Relaxed structures from a DFT study of S at the Σ9 (114)[1-10] symmetric tilt grain boundary in fcc Cu

They can include metastable forms and reference structures, such as a clean host or a free molecule. Learned potentials proposed many of the starting structures, and made any amorphous part.

A periodic cell (215 Cu and 1 S atoms), relaxed in r2SCAN with the first 32 atoms held:
216
Lattice="10.1135 0 0 5.0567 10.727 0 0 0 22.9923" pbc="T T T"
Cu 5.689 7.987 0.037
Cu 8.217 7.987 0.037
Cu 10.745 7.987 0.037
Cu 13.273 7.987 0.037
Cu 3.16 4.641 0.603
Cu 5.689 4.641 0.603
Cu 8.217 4.641 0.603
Cu 10.745 4.641 0.603
Cu 0.632 0.581 1.017
Cu 3.16 0.581 1.017
Cu 5.689 0.581 1.017
Cu 8.217 0.581 1.017
Cu 4.425 6.601 1.585
Cu 6.953 6.601 1.585
Cu 9.481 6.601 1.585
Cu 12.009 6.601 1.585
Cu 0.632 1.237 21.408
Cu 3.16 1.237 21.408
Cu 5.689 1.237 21.408
Cu 8.217 1.237 21.408
Cu 4.425 5.945 21.976
Cu 6.953 5.945 21.976
Cu 9.481 5.945 21.976
Cu 12.009 5.945 21.976
Cu 6.953 10.004 22.389
Cu 9.481 10.004 22.389
Cu 12.009 10.004 22.389
Cu 14.538 10.004 22.389
Cu 1.896 2.623 22.955
Cu 4.425 2.623 22.955
Cu 6.953 2.623 22.955
Cu 9.481 2.623 22.955
Cu 4.427 9.213 2.011
Cu 6.953 9.212 2.012
Cu 9.482 9.209 2.012
Cu 12.012 9.21 2.012
Cu 3.162 2.746 2.144
Cu 5.69 2.746 2.144
Cu 8.22 2.745 2.144
Cu 10.747 2.745 2.144
Cu 3.162 5.033 3.026
Cu 5.689 5.034 3.025
Cu 8.216 5.034 3.025
Cu 10.746 5.032 3.027
Cu 1.897 0.832 3.159
Cu 4.426 0.835 3.159
Cu 6.957 0.836 3.159
Cu 9.486 0.832 3.159
Cu 5.69 7.468 3.575
Cu 8.216 7.469 3.572
Cu 10.747 7.468 3.576
Cu 13.278 7.47 3.572
Cu 1.901 3.258 4.218
Cu 4.427 3.262 4.223
Cu 6.954 3.262 4.222
Cu 9.48 3.258 4.218
Cu 5.693 9.756 4.309
Cu 8.222 9.759 4.305
Cu 10.751 9.76 4.296
Cu 13.279 9.759 4.303
Cu 4.429 5.736 5.04
Cu 6.955 5.736 5.04
Cu 9.48 5.742 5.034
Cu 12.019 5.742 5.034
Cu 3.166 1.406 5.246
Cu 5.693 1.411 5.245
Cu 8.221 1.406 5.245
Cu 10.75 1.408 5.249
Cu 4.429 8.042 5.749
Cu 6.962 8.043 5.749
Cu 9.487 8.046 5.746
Cu 12.017 8.046 5.746
Cu 3.165 3.96 6.245
Cu 5.694 3.962 6.244
Cu 8.223 3.96 6.245
Cu 10.75 3.97 6.213
Cu 9.493 10.355 6.444
Cu 12.01 10.354 6.443
Cu 6.964 10.354 6.452
Cu 14.54 10.354 6.453
Cu 3.166 6.324 7.189
Cu 5.695 6.339 7.191
Cu 8.224 6.326 7.19
Cu 10.753 6.325 7.184
Cu 1.92 2.1 7.256
Cu 4.435 2.103 7.27
Cu 6.956 2.101 7.269
Cu 9.473 2.099 7.254
Cu 5.698 8.631 7.923
Cu 8.229 8.614 7.92
Cu 10.755 8.62 7.913
Cu 13.281 8.612 7.919
Cu 4.436 4.53 8.338
Cu 6.953 4.531 8.338
Cu 9.471 4.542 8.337
Cu 12.032 4.538 8.337
Cu 0.642 0.322 8.457
Cu 3.193 0.309 8.464
Cu 5.696 0.323 8.472
Cu 8.199 0.307 8.464
S 10.747 2.606 9.349
Cu 3.205 2.609 9.361
Cu 5.696 2.613 9.356
Cu 8.185 2.609 9.361
Cu 4.434 6.881 9.487
Cu 6.959 6.884 9.486
Cu 9.491 6.867 9.489
Cu 12.015 6.864 9.489
Cu 6.964 9.494 9.914
Cu 9.495 9.468 9.912
Cu 12.013 9.468 9.912
Cu 14.543 9.492 9.913
Cu 3.19 4.786 10.494
Cu 5.696 4.782 10.487
Cu 8.202 4.785 10.494
Cu 10.752 4.752 10.49
Cu 0.636 0.73 10.898
Cu 3.195 0.698 10.902
Cu 5.695 0.707 10.9
Cu 8.194 0.698 10.902
Cu 4.438 2.728 11.547
Cu 6.954 2.729 11.545
Cu 5.696 8.107 11.461
Cu 8.223 8.101 11.465
Cu 10.753 8.098 11.471
Cu 13.282 8.1 11.466
Cu 1.933 2.714 11.585
Cu 9.458 2.718 11.58
Cu 4.439 6.093 12.111
Cu 6.953 6.093 12.111
Cu 9.492 6.074 12.092
Cu 12.012 6.074 12.092
Cu 9.493 10.131 12.529
Cu 12.006 10.128 12.529
Cu 6.955 10.158 12.514
Cu 14.545 10.154 12.513
Cu 3.171 4.132 13.085
Cu 5.696 4.127 13.086
Cu 8.219 4.132 13.084
Cu 10.752 4.122 13.088
Cu 3.169 1.508 13.522
Cu 5.695 1.509 13.517
Cu 8.222 1.506 13.52
Cu 10.752 1.512 13.525
Cu 4.434 7.987 13.646
Cu 6.96 7.988 13.645
Cu 9.489 7.967 13.645
Cu 12.019 7.966 13.645
Cu 4.431 5.694 14.528
Cu 6.962 5.694 14.528
Cu 9.489 5.69 14.529
Cu 12.017 5.689 14.529
Cu 5.694 9.893 14.661
Cu 8.223 9.889 14.661
Cu 10.75 9.881 14.671
Cu 13.279 9.887 14.661
Cu 1.903 3.259 15.08
Cu 4.431 3.259 15.075
Cu 6.96 3.258 15.076
Cu 9.486 3.258 15.079
Cu 5.695 7.464 15.724
Cu 8.222 7.468 15.727
Cu 10.752 7.465 15.725
Cu 13.281 7.465 15.727
Cu 1.9 0.964 15.809
Cu 4.428 0.964 15.805
Cu 6.958 0.964 15.805
Cu 9.485 0.964 15.808
Cu 3.167 4.99 16.544
Cu 5.695 4.992 16.542
Cu 8.222 4.991 16.545
Cu 10.751 4.991 16.542
Cu 4.429 9.319 16.749
Cu 6.955 9.319 16.749
Cu 9.483 9.317 16.753
Cu 12.014 9.317 16.752
Cu 3.164 2.68 17.248
Cu 5.692 2.681 17.245
Cu 8.22 2.68 17.249
Cu 10.748 2.681 17.247
Cu 4.427 6.768 17.748
Cu 6.956 6.769 17.748
Cu 9.484 6.77 17.747
Cu 12.012 6.769 17.747
Cu 5.69 0.371 17.949
Cu 0.633 0.373 17.954
Cu 3.161 0.369 17.951
Cu 8.219 0.369 17.951
Cu 4.429 4.396 18.688
Cu 6.956 4.396 18.689
Cu 9.485 4.397 18.688
Cu 12.013 4.397 18.688
Cu 5.689 8.623 18.769
Cu 8.217 8.622 18.772
Cu 10.747 8.623 18.771
Cu 13.275 8.621 18.772
Cu 1.897 2.104 19.418
Cu 4.426 2.103 19.417
Cu 6.953 2.103 19.417
Cu 9.482 2.104 19.418
Cu 3.16 6.196 19.835
Cu 5.689 6.196 19.836
Cu 8.218 6.196 19.835
Cu 10.746 6.197 19.835
Cu 6.953 10.397 19.966
Cu 9.482 10.397 19.966
Cu 12.01 10.397 19.966
Cu 14.538 10.397 19.966
Cu 4.426 8.109 20.848
Cu 6.952 8.109 20.848
Cu 9.48 8.109 20.848
Cu 12.01 8.109 20.848
Cu 3.163 3.848 20.98
Cu 5.691 3.846 20.979
Cu 8.219 3.849 20.981
Cu 10.748 3.848 20.98

A periodic cell (215 Cu and 1 S atoms), relaxed in r2SCAN with the first 32 atoms held:
216
Lattice="10.1135 0 0 5.0567 10.727 0 0 0 22.9923" pbc="T T T"
Cu 5.689 7.987 0.037
Cu 8.217 7.987 0.037
Cu 10.745 7.987 0.037
Cu 13.273 7.987 0.037
Cu 3.16 4.641 0.603
Cu 5.689 4.641 0.603
Cu 8.217 4.641 0.603
Cu 10.745 4.641 0.603
Cu 0.632 0.581 1.017
Cu 3.16 0.581 1.017
Cu 5.689 0.581 1.017
Cu 8.217 0.581 1.017
Cu 4.425 6.601 1.585
Cu 6.953 6.601 1.585
Cu 9.481 6.601 1.585
Cu 12.009 6.601 1.585
Cu 0.632 1.237 21.408
Cu 3.16 1.237 21.408
Cu 5.689 1.237 21.408
Cu 8.217 1.237 21.408
Cu 4.425 5.945 21.976
Cu 6.953 5.945 21.976
Cu 9.481 5.945 21.976
Cu 12.009 5.945 21.976
Cu 6.953 10.004 22.389
Cu 9.481 10.004 22.389
Cu 12.009 10.004 22.389
Cu 14.538 10.004 22.389
Cu 1.896 2.623 22.955
Cu 4.425 2.623 22.955
Cu 6.953 2.623 22.955
Cu 9.481 2.623 22.955
Cu 4.423 9.209 2.011
Cu 6.951 9.21 2.012
Cu 9.48 9.21 2.012
Cu 12.009 9.21 2.011
Cu 3.161 2.744 2.142
Cu 5.69 2.745 2.143
Cu 8.218 2.744 2.142
Cu 10.746 2.742 2.142
Cu 3.162 5.029 3.022
Cu 5.689 5.033 3.026
Cu 8.214 5.029 3.021
Cu 10.745 5.027 3.021
Cu 1.896 0.831 3.158
Cu 4.426 0.833 3.159
Cu 6.953 0.833 3.159
Cu 9.481 0.831 3.158
Cu 5.687 7.463 3.574
Cu 8.215 7.462 3.572
Cu 10.745 7.461 3.573
Cu 13.274 7.461 3.574
Cu 1.899 3.252 4.217
Cu 4.427 3.255 4.22
Cu 6.952 3.256 4.221
Cu 9.48 3.253 4.217
Cu 5.689 9.756 4.301
Cu 8.217 9.755 4.301
Cu 10.747 9.757 4.3
Cu 13.276 9.755 4.302
Cu 4.426 5.726 5.042
Cu 6.956 5.727 5.042
Cu 9.483 5.718 5.033
Cu 12.012 5.718 5.034
Cu 3.164 1.402 5.245
Cu 8.22 1.403 5.246
Cu 10.748 1.401 5.246
Cu 5.691 1.404 5.25
Cu 4.431 8.038 5.743
Cu 6.953 8.038 5.741
Cu 9.48 8.036 5.731
Cu 12.018 8.035 5.733
Cu 3.166 3.941 6.244
Cu 5.693 3.947 6.249
Cu 8.22 3.94 6.243
Cu 10.749 3.929 6.238
Cu 6.958 10.348 6.446
Cu 14.541 10.348 6.447
Cu 9.483 10.35 6.444
Cu 12.016 10.35 6.444
Cu 3.168 6.313 7.177
Cu 5.694 6.318 7.186
Cu 8.221 6.314 7.176
Cu 10.752 6.308 7.155
Cu 1.907 2.08 7.275
Cu 4.43 2.092 7.275
Cu 6.959 2.092 7.274
Cu 9.483 2.08 7.275
Cu 5.696 8.61 7.91
Cu 8.224 8.609 7.91
Cu 10.752 8.626 7.867
Cu 13.28 8.609 7.911
Cu 4.431 4.521 8.339
Cu 6.961 4.52 8.339
Cu 9.491 4.493 8.329
Cu 12.013 4.494 8.329
Cu 0.638 0.307 8.464
Cu 3.175 0.304 8.472
Cu 5.695 0.317 8.471
Cu 8.213 0.304 8.472
Cu 3.169 2.597 9.356
Cu 5.695 2.614 9.352
Cu 8.22 2.595 9.355
Cu 10.75 2.579 9.35
Cu 9.457 6.8 9.372
Cu 12.05 6.805 9.376
Cu 4.437 6.872 9.491
Cu 6.955 6.87 9.49
Cu 6.96 9.473 9.903
Cu 9.489 9.48 9.929
Cu 12.014 9.478 9.929
Cu 14.544 9.473 9.903
Cu 10.756 4.707 10.497
Cu 3.174 4.757 10.486
Cu 5.697 4.768 10.487
Cu 8.221 4.753 10.486
Cu 0.639 0.697 10.893
Cu 3.169 0.699 10.892
Cu 5.696 0.724 10.893
Cu 8.222 0.698 10.891
S 10.744 7.81 11.117
Cu 1.905 2.711 11.545
Cu 4.429 2.724 11.544
Cu 6.962 2.723 11.546
Cu 9.486 2.711 11.545
Cu 5.697 8.117 11.473
Cu 8.196 8.14 11.502
Cu 13.311 8.142 11.501
Cu 4.435 6.095 12.094
Cu 6.961 6.093 12.094
Cu 9.47 6.078 12.112
Cu 12.038 6.083 12.111
Cu 6.963 10.158 12.534
Cu 14.541 10.159 12.535
Cu 12.022 10.249 12.589
Cu 9.481 10.25 12.589
Cu 3.162 4.138 13.077
Cu 5.694 4.132 13.078
Cu 8.227 4.135 13.079
Cu 10.752 4.122 13.082
Cu 10.753 1.515 13.525
Cu 3.152 1.557 13.543
Cu 5.694 1.554 13.546
Cu 8.239 1.556 13.544
Cu 4.434 7.986 13.655
Cu 6.961 7.984 13.655
Cu 9.483 8.021 13.662
Cu 12.028 8.022 13.666
Cu 4.434 5.701 14.522
Cu 6.955 5.699 14.523
Cu 9.489 5.708 14.524
Cu 12.015 5.711 14.523
Cu 5.697 9.899 14.672
Cu 8.218 9.905 14.68
Cu 10.752 9.905 14.685
Cu 13.288 9.906 14.68
Cu 1.899 3.277 15.085
Cu 4.426 3.276 15.081
Cu 6.962 3.273 15.08
Cu 9.492 3.275 15.086
Cu 5.696 7.474 15.729
Cu 8.222 7.472 15.731
Cu 10.752 7.479 15.725
Cu 13.283 7.472 15.733
Cu 1.9 0.979 15.815
Cu 4.427 0.983 15.822
Cu 6.961 0.981 15.823
Cu 9.489 0.978 15.815
Cu 3.166 5.003 16.541
Cu 5.694 5.003 16.545
Cu 8.222 5.002 16.541
Cu 10.751 5.005 16.543
Cu 4.429 9.327 16.758
Cu 6.957 9.327 16.758
Cu 9.483 9.328 16.765
Cu 12.015 9.327 16.765
Cu 3.161 2.696 17.257
Cu 5.692 2.696 17.251
Cu 8.223 2.693 17.255
Cu 10.749 2.692 17.252
Cu 9.485 6.777 17.75
Cu 12.012 6.778 17.749
Cu 4.428 6.776 17.751
Cu 6.957 6.776 17.751
Cu 0.633 0.381 17.956
Cu 3.159 0.383 17.959
Cu 5.69 0.381 17.955
Cu 8.22 0.381 17.959
Cu 4.426 4.404 18.692
Cu 6.956 4.404 18.692
Cu 9.485 4.406 18.689
Cu 12.011 4.406 18.689
Cu 5.689 8.628 18.775
Cu 8.216 8.627 18.778
Cu 10.746 8.626 18.776
Cu 13.276 8.627 18.777
Cu 1.895 2.112 19.423
Cu 4.425 2.11 19.42
Cu 6.952 2.11 19.419
Cu 9.482 2.112 19.423
Cu 3.16 6.202 19.837
Cu 5.689 6.202 19.837
Cu 8.219 6.201 19.837
Cu 10.746 6.203 19.838
Cu 6.952 10.401 19.968
Cu 9.481 10.401 19.967
Cu 12.009 10.401 19.967
Cu 14.538 10.4 19.968
Cu 9.48 8.112 20.85
Cu 12.009 8.112 20.85
Cu 4.424 8.111 20.851
Cu 6.951 8.111 20.851
Cu 3.162 3.85 20.983
Cu 5.691 3.85 20.982
Cu 8.219 3.85 20.982
Cu 10.747 3.852 20.982

A periodic cell (215 Cu and 1 S atoms), relaxed in r2SCAN with the first 32 atoms held:
216
Lattice="10.1135 0 0 5.0567 10.727 0 0 0 22.9923" pbc="T T T"
Cu 5.689 7.987 0.037
Cu 8.217 7.987 0.037
Cu 10.745 7.987 0.037
Cu 13.273 7.987 0.037
Cu 3.16 4.641 0.603
Cu 5.689 4.641 0.603
Cu 8.217 4.641 0.603
Cu 10.745 4.641 0.603
Cu 0.632 0.581 1.017
Cu 3.16 0.581 1.017
Cu 5.689 0.581 1.017
Cu 8.217 0.581 1.017
Cu 4.425 6.601 1.585
Cu 6.953 6.601 1.585
Cu 9.481 6.601 1.585
Cu 12.009 6.601 1.585
Cu 0.632 1.237 21.408
Cu 3.16 1.237 21.408
Cu 5.689 1.237 21.408
Cu 8.217 1.237 21.408
Cu 4.425 5.945 21.976
Cu 6.953 5.945 21.976
Cu 9.481 5.945 21.976
Cu 12.009 5.945 21.976
Cu 6.953 10.004 22.389
Cu 9.481 10.004 22.389
Cu 12.009 10.004 22.389
Cu 14.538 10.004 22.389
Cu 1.896 2.623 22.955
Cu 4.425 2.623 22.955
Cu 6.953 2.623 22.955
Cu 9.481 2.623 22.955
Cu 4.426 9.212 2.01
Cu 6.952 9.213 2.005
Cu 9.48 9.214 2.008
Cu 12.01 9.215 2.01
Cu 3.162 2.746 2.142
Cu 5.691 2.748 2.145
Cu 8.216 2.748 2.145
Cu 10.745 2.747 2.143
Cu 3.162 5.03 3.018
Cu 5.689 5.036 3.024
Cu 8.217 5.036 3.024
Cu 10.743 5.03 3.018
Cu 1.897 0.84 3.157
Cu 4.424 0.842 3.158
Cu 6.954 0.844 3.161
Cu 9.483 0.842 3.159
Cu 5.694 7.47 3.569
Cu 8.213 7.471 3.567
Cu 10.742 7.47 3.561
Cu 13.28 7.469 3.563
Cu 1.897 3.257 4.22
Cu 4.426 3.264 4.223
Cu 6.954 3.27 4.225
Cu 9.482 3.263 4.222
Cu 5.694 9.765 4.296
Cu 8.215 9.765 4.295
Cu 10.743 9.77 4.292
Cu 13.28 9.769 4.292
Cu 4.432 5.73 5.033
Cu 6.957 5.736 5.04
Cu 9.481 5.73 5.032
Cu 12.013 5.726 5.017
Cu 5.691 1.419 5.249
Cu 8.22 1.418 5.249
Cu 10.748 1.411 5.25
Cu 3.165 1.412 5.25
Cu 4.441 8.048 5.723
Cu 6.958 8.046 5.74
Cu 9.473 8.047 5.722
Cu 12.013 8.059 5.689
Cu 3.164 3.95 6.251
Cu 10.751 3.948 6.25
Cu 5.693 3.958 6.253
Cu 8.222 3.957 6.253
Cu 6.957 10.356 6.444
Cu 9.482 10.356 6.441
Cu 12.012 10.368 6.436
Cu 14.543 10.357 6.441
Cu 3.202 6.312 7.12
Cu 10.718 6.31 7.117
Cu 5.7 6.322 7.194
Cu 8.219 6.32 7.193
Cu 1.901 2.096 7.277
Cu 4.431 2.099 7.279
Cu 6.958 2.109 7.281
Cu 9.484 2.098 7.277
Cu 5.699 8.613 7.915
Cu 8.216 8.612 7.916
Cu 10.713 8.663 7.862
Cu 13.314 8.664 7.861
Cu 4.437 4.51 8.356
Cu 6.959 4.52 8.351
Cu 9.482 4.507 8.355
Cu 12.017 4.503 8.363
Cu 0.636 0.314 8.466
Cu 3.162 0.314 8.466
Cu 5.691 0.328 8.468
Cu 8.22 0.329 8.467
S 12.013 7.002 9.02
Cu 3.165 2.593 9.361
Cu 5.696 2.604 9.371
Cu 8.219 2.604 9.371
Cu 10.748 2.593 9.361
Cu 4.433 6.867 9.53
Cu 6.96 6.871 9.491
Cu 9.486 6.865 9.531
Cu 6.958 9.475 9.91
Cu 9.48 9.482 9.919
Cu 12.015 9.489 9.924
Cu 14.55 9.484 9.919
Cu 5.692 4.771 10.502
Cu 8.228 4.769 10.502
Cu 3.184 4.694 10.556
Cu 10.74 4.692 10.556
Cu 0.645 0.699 10.894
Cu 3.16 0.698 10.894
Cu 5.694 0.693 10.894
Cu 8.222 0.693 10.895
Cu 5.693 8.116 11.481
Cu 8.224 8.114 11.479
Cu 1.902 2.703 11.564
Cu 4.437 2.686 11.57
Cu 6.958 2.716 11.552
Cu 9.48 2.686 11.571
Cu 10.74 8.175 11.558
Cu 13.291 8.179 11.562
Cu 4.417 6.109 12.1
Cu 6.959 6.093 12.108
Cu 9.503 6.106 12.1
Cu 12.016 6.101 12.125
Cu 6.958 10.144 12.531
Cu 9.477 10.168 12.548
Cu 12.014 10.172 12.549
Cu 14.553 10.172 12.549
Cu 3.168 4.127 13.088
Cu 5.693 4.131 13.079
Cu 8.222 4.129 13.08
Cu 10.749 4.125 13.088
Cu 3.163 1.514 13.536
Cu 5.697 1.52 13.538
Cu 8.22 1.519 13.538
Cu 10.754 1.514 13.537
Cu 4.446 7.986 13.679
Cu 6.961 7.981 13.658
Cu 9.474 7.984 13.678
Cu 12.016 7.986 13.683
Cu 4.434 5.693 14.53
Cu 6.959 5.693 14.527
Cu 9.483 5.691 14.53
Cu 12.016 5.689 14.541
Cu 5.698 9.896 14.677
Cu 8.219 9.895 14.678
Cu 10.748 9.896 14.681
Cu 13.281 9.897 14.68
Cu 1.901 3.262 15.085
Cu 4.429 3.263 15.079
Cu 6.957 3.264 15.082
Cu 9.486 3.261 15.078
Cu 5.698 7.462 15.741
Cu 8.219 7.462 15.741
Cu 10.747 7.46 15.743
Cu 13.28 7.461 15.742
Cu 1.9 0.968 15.819
Cu 4.427 0.971 15.82
Cu 6.956 0.971 15.818
Cu 9.486 0.97 15.818
Cu 3.167 4.992 16.548
Cu 5.695 4.992 16.548
Cu 8.219 4.993 16.548
Cu 10.747 4.992 16.548
Cu 4.428 9.318 16.758
Cu 6.955 9.32 16.759
Cu 9.482 9.318 16.76
Cu 12.011 9.318 16.756
Cu 3.162 2.684 17.255
Cu 5.691 2.684 17.252
Cu 8.22 2.684 17.252
Cu 10.748 2.684 17.255
Cu 4.428 6.768 17.757
Cu 6.955 6.768 17.759
Cu 9.482 6.767 17.759
Cu 12.012 6.766 17.757
Cu 0.63 0.372 17.958
Cu 3.16 0.373 17.958
Cu 5.689 0.372 17.956
Cu 8.216 0.371 17.956
Cu 4.426 4.396 18.692
Cu 6.955 4.396 18.695
Cu 9.483 4.396 18.692
Cu 12.011 4.398 18.692
Cu 5.689 8.622 18.777
Cu 8.216 8.622 18.777
Cu 10.745 8.622 18.774
Cu 13.273 8.622 18.774
Cu 1.896 2.105 19.422
Cu 4.425 2.103 19.422
Cu 6.953 2.103 19.419
Cu 9.48 2.103 19.421
Cu 3.161 6.196 19.84
Cu 5.689 6.196 19.84
Cu 8.217 6.195 19.841
Cu 10.746 6.195 19.841
Cu 6.95 10.398 19.969
Cu 9.479 10.396 19.969
Cu 12.007 10.396 19.968
Cu 14.534 10.396 19.969
Cu 4.423 8.109 20.849
Cu 9.481 8.109 20.849
Cu 12.009 8.109 20.849
Cu 6.952 8.109 20.852
Cu 3.162 3.847 20.982
Cu 5.691 3.847 20.982
Cu 8.219 3.847 20.984
Cu 10.747 3.846 20.984

A periodic cell (216 Cu and 1 S atoms), relaxed in r2SCAN with the first 32 atoms held:
217
Lattice="10.1135 0 0 5.0567 10.727 0 0 0 22.9923" pbc="T T T"
Cu 5.689 7.987 0.037
Cu 8.217 7.987 0.037
Cu 10.745 7.987 0.037
Cu 13.273 7.987 0.037
Cu 3.16 4.641 0.603
Cu 5.689 4.641 0.603
Cu 8.217 4.641 0.603
Cu 10.745 4.641 0.603
Cu 0.632 0.581 1.017
Cu 3.16 0.581 1.017
Cu 5.689 0.581 1.017
Cu 8.217 0.581 1.017
Cu 4.425 6.601 1.585
Cu 6.953 6.601 1.585
Cu 9.481 6.601 1.585
Cu 12.009 6.601 1.585
Cu 0.632 1.237 21.408
Cu 3.16 1.237 21.408
Cu 5.689 1.237 21.408
Cu 8.217 1.237 21.408
Cu 4.425 5.945 21.976
Cu 6.953 5.945 21.976
Cu 9.481 5.945 21.976
Cu 12.009 5.945 21.976
Cu 6.953 10.004 22.389
Cu 9.481 10.004 22.389
Cu 12.009 10.004 22.389
Cu 14.538 10.004 22.389
Cu 1.896 2.623 22.955
Cu 4.425 2.623 22.955
Cu 6.953 2.623 22.955
Cu 9.481 2.623 22.955
Cu 4.423 9.209 1.999
Cu 6.951 9.21 1.996
Cu 9.481 9.211 1.996
Cu 12.01 9.21 1.999
Cu 3.16 2.735 2.131
Cu 5.692 2.738 2.133
Cu 8.217 2.736 2.133
Cu 10.741 2.738 2.133
Cu 3.159 5.012 2.997
Cu 5.692 5.014 2.998
Cu 8.215 5.015 2.997
Cu 10.738 5.013 2.998
Cu 1.892 0.836 3.156
Cu 4.427 0.836 3.156
Cu 6.954 0.835 3.16
Cu 9.478 0.835 3.16
Cu 10.742 7.45 3.546
Cu 13.272 7.449 3.547
Cu 5.689 7.45 3.546
Cu 8.215 7.453 3.538
Cu 1.891 3.24 4.197
Cu 4.428 3.24 4.197
Cu 6.96 3.244 4.21
Cu 9.473 3.244 4.21
Cu 5.689 9.748 4.267
Cu 10.745 9.748 4.266
Cu 13.274 9.748 4.271
Cu 8.217 9.752 4.255
Cu 4.429 5.681 4.987
Cu 6.965 5.69 4.996
Cu 9.47 5.691 4.995
Cu 12.006 5.681 4.986
Cu 3.161 1.404 5.242
Cu 5.693 1.405 5.251
Cu 8.218 1.406 5.263
Cu 10.744 1.405 5.252
Cu 4.433 8.002 5.669
Cu 6.968 8.011 5.668
Cu 9.468 8.012 5.666
Cu 12.003 8.003 5.668
Cu 3.162 3.894 6.219
Cu 5.696 3.904 6.229
Cu 10.742 3.904 6.229
Cu 8.22 3.933 6.263
Cu 6.961 10.329 6.386
Cu 9.479 10.33 6.386
Cu 12.007 10.332 6.394
Cu 14.545 10.331 6.394
Cu 3.164 6.233 7.074
Cu 5.736 6.247 7.067
Cu 10.703 6.248 7.061
Cu 8.22 6.277 7.159
Cu 1.9 2.065 7.286
Cu 4.43 2.066 7.287
Cu 6.958 2.089 7.303
Cu 9.485 2.089 7.302
Cu 13.277 8.579 7.746
Cu 5.723 8.579 7.776
Cu 8.222 8.575 7.811
Cu 10.719 8.581 7.775
Cu 4.431 4.416 8.335
Cu 12.013 4.415 8.335
Cu 0.641 0.279 8.408
Cu 3.165 0.271 8.414
Cu 5.688 0.279 8.41
Cu 8.222 0.279 8.412
Cu 6.952 4.492 8.379
Cu 9.493 4.493 8.379
Cu 4.633 6.764 9.112
Cu 11.802 6.764 9.103
Cu 3.164 2.525 9.401
Cu 5.698 2.537 9.411
Cu 8.222 2.546 9.417
Cu 10.745 2.536 9.411
Cu 7.008 6.842 9.508
Cu 9.428 6.842 9.51
Cu 4.448 9.366 9.748
Cu 6.957 9.373 9.783
Cu 9.489 9.373 9.784
Cu 11.996 9.368 9.751
Cu 8.223 4.706 10.55
Cu 3.169 4.611 10.603
Cu 5.717 4.692 10.551
Cu 10.729 4.688 10.552
S 13.267 7.035 10.682
Cu 0.64 0.538 10.83
Cu 5.691 0.541 10.832
Cu 8.223 0.534 10.843
Cu 3.166 0.556 10.836
Cu 8.224 8.315 11.548
Cu 1.898 2.574 11.617
Cu 4.433 2.574 11.616
Cu 6.959 2.558 11.626
Cu 9.485 2.555 11.629
Cu 5.712 8.405 11.622
Cu 10.736 8.399 11.621
Cu 13.283 8.866 11.82
Cu 6.98 6.223 12.052
Cu 9.468 6.221 12.053
Cu 11.909 6.141 12.21
Cu 4.536 6.151 12.203
Cu 6.972 10.356 12.686
Cu 9.475 10.353 12.685
Cu 11.96 10.547 12.789
Cu 14.599 10.548 12.79
Cu 8.222 4.184 13.04
Cu 3.166 4.136 13.102
Cu 5.703 4.161 13.065
Cu 10.739 4.155 13.069
Cu 3.167 1.616 13.675
Cu 5.655 1.686 13.709
Cu 8.222 1.717 13.714
Cu 10.79 1.685 13.712
Cu 6.97 8.076 13.697
Cu 9.479 8.074 13.697
Cu 4.462 8.107 13.754
Cu 11.988 8.105 13.752
Cu 6.957 5.77 14.49
Cu 9.488 5.768 14.491
Cu 12.016 5.75 14.569
Cu 4.431 5.754 14.564
Cu 5.725 9.965 14.797
Cu 8.223 9.95 14.777
Cu 10.721 9.964 14.796
Cu 13.279 9.959 14.771
Cu 4.424 3.361 15.148
Cu 6.952 3.382 15.132
Cu 9.49 3.379 15.133
Cu 1.908 3.357 15.15
Cu 5.71 7.511 15.781
Cu 8.223 7.513 15.759
Cu 10.736 7.511 15.781
Cu 13.279 7.515 15.776
Cu 1.911 1.044 15.9
Cu 4.418 1.046 15.899
Cu 9.488 1.048 15.875
Cu 6.954 1.051 15.874
Cu 8.222 5.072 16.549
Cu 3.166 5.057 16.587
Cu 5.706 5.064 16.571
Cu 10.737 5.061 16.573
Cu 4.429 9.361 16.815
Cu 6.962 9.356 16.832
Cu 9.478 9.356 16.833
Cu 12.01 9.361 16.816
Cu 3.163 2.747 17.307
Cu 5.692 2.747 17.293
Cu 10.747 2.745 17.292
Cu 8.219 2.754 17.282
Cu 4.43 6.811 17.784
Cu 6.962 6.812 17.791
Cu 9.478 6.812 17.791
Cu 12.009 6.809 17.785
Cu 0.629 0.422 17.992
Cu 3.16 0.422 18.003
Cu 5.691 0.425 17.992
Cu 8.217 0.427 17.984
Cu 4.432 4.435 18.717
Cu 6.958 4.436 18.711
Cu 9.48 4.436 18.712
Cu 12.008 4.435 18.717
Cu 5.687 8.647 18.811
Cu 8.217 8.646 18.82
Cu 10.747 8.646 18.812
Cu 13.273 8.647 18.804
Cu 6.955 2.14 19.442
Cu 9.48 2.14 19.442
Cu 1.895 2.139 19.45
Cu 4.425 2.139 19.45
Cu 3.161 6.219 19.853
Cu 5.69 6.221 19.855
Cu 8.217 6.218 19.861
Cu 10.745 6.219 19.856
Cu 6.947 10.413 19.982
Cu 9.483 10.413 19.982
Cu 12.01 10.414 19.977
Cu 14.533 10.414 19.977
Cu 4.422 8.12 20.864
Cu 6.951 8.118 20.868
Cu 9.482 8.118 20.867
Cu 12.011 8.119 20.864
Cu 3.162 3.862 20.995
Cu 5.691 3.86 20.998
Cu 8.22 3.859 20.994
Cu 10.747 3.86 20.996
